Relaxed crystal structures

ZrPd (Pm-3m), no spin, relaxed in r2SCAN:
{"group": "Pm-3m", "cell": {"a": 3.339}, "sites": [["Zr", "1a", 0, 0, 0], ["Pd", "1b", 0.5, 0.5, 0.5]]}

Pd2AgH2 (I4/mmm), relaxed in r2SCAN:
{"group": "I4/mmm", "cell": {"a": 2.809, "c": 13.188}, "sites": [["Pd", "4e", 0, 0, 0.3361], ["Ag", "2a", 0, 0, 0], ["H", "4e", 0, 0, 0.1708]]}

LiPd2H2 (I4/mmm), relaxed in r2SCAN:
{"group": "I4/mmm", "cell": {"a": 2.746, "c": 12.848}, "sites": [["Pd", "4e", 0, 0, 0.3455], ["Li", "2a", 0, 0, 0], ["H", "4e", 0, 0, 0.1519]]}

NaPd2H2 (I4/mmm), relaxed in r2SCAN:
{"group": "I4/mmm", "cell": {"a": 2.783, "c": 14.104}, "sites": [["Pd", "4e", 0, 0, 0.3334], ["Na", "2a", 0, 0, 0], ["H", "4e", 0, 0, 0.1624]]}

Pd2AgH2 (I4/mmm), relaxed in PBEsol:
{"group": "I4/mmm", "cell": {"a": 2.815, "c": 12.741}, "sites": [["Pd", "4e", 0, 0, 0.3354], ["Ag", "2a", 0, 0, 0], ["H", "4e", 0, 0, 0.174]]}

Pd2AgH2 (P-3m1), relaxed in r2SCAN:
{"group": "P-3m1", "cell": {"a": 3, "c": 7.023}, "sites": [["Ag", "1a", 0, 0, 0], ["Pd", "2d", "1/3", "2/3", 0.322], ["H", "2d", "2/3", "1/3", 0.3781]]}

Pd2CuH2 (I4/mmm), relaxed in r2SCAN:
{"group": "I4/mmm", "cell": {"a": 2.809, "c": 11.852}, "sites": [["Pd", "4e", 0, 0, 0.3467], ["Cu", "2a", 0, 0, 0], ["H", "4e", 0, 0, 0.1539]]}

Pd2AgH2 (P63/mmc), relaxed in r2SCAN:
{"group": "P6_3/mmc", "cell": {"a": 3.007, "c": 13.987}, "sites": [["Ag", "2b", 0, 0, 0.25], ["Pd", "4f", "1/3", "2/3", 0.0844], ["H", "4f", "2/3", "1/3", 0.105]]}

Pd2AgH2 (P3m1), relaxed in r2SCAN:
{"group": "P3m1", "cell": {"a": 2.974, "c": 7.165}, "sites": [["Ag", "1a", 0, 0, 0], ["Pd", "1b", "1/3", "2/3", 0.3151], ["Pd", "1c", "2/3", "1/3", 0.6587], ["H", "1c", "2/3", "1/3", 0.3894], ["H", "1a", 0, 0, 0.7196]]}

Pd2AgH2 (I4/mmm), relaxed in r2SCAN:
{"group": "I4/mmm", "cell": {"a": 3.106, "c": 11.173}, "sites": [["Pd", "4e", 0, 0, 0.341], ["Ag", "2a", 0, 0, 0], ["H", "4d", 0, 0.5, 0.25]]}
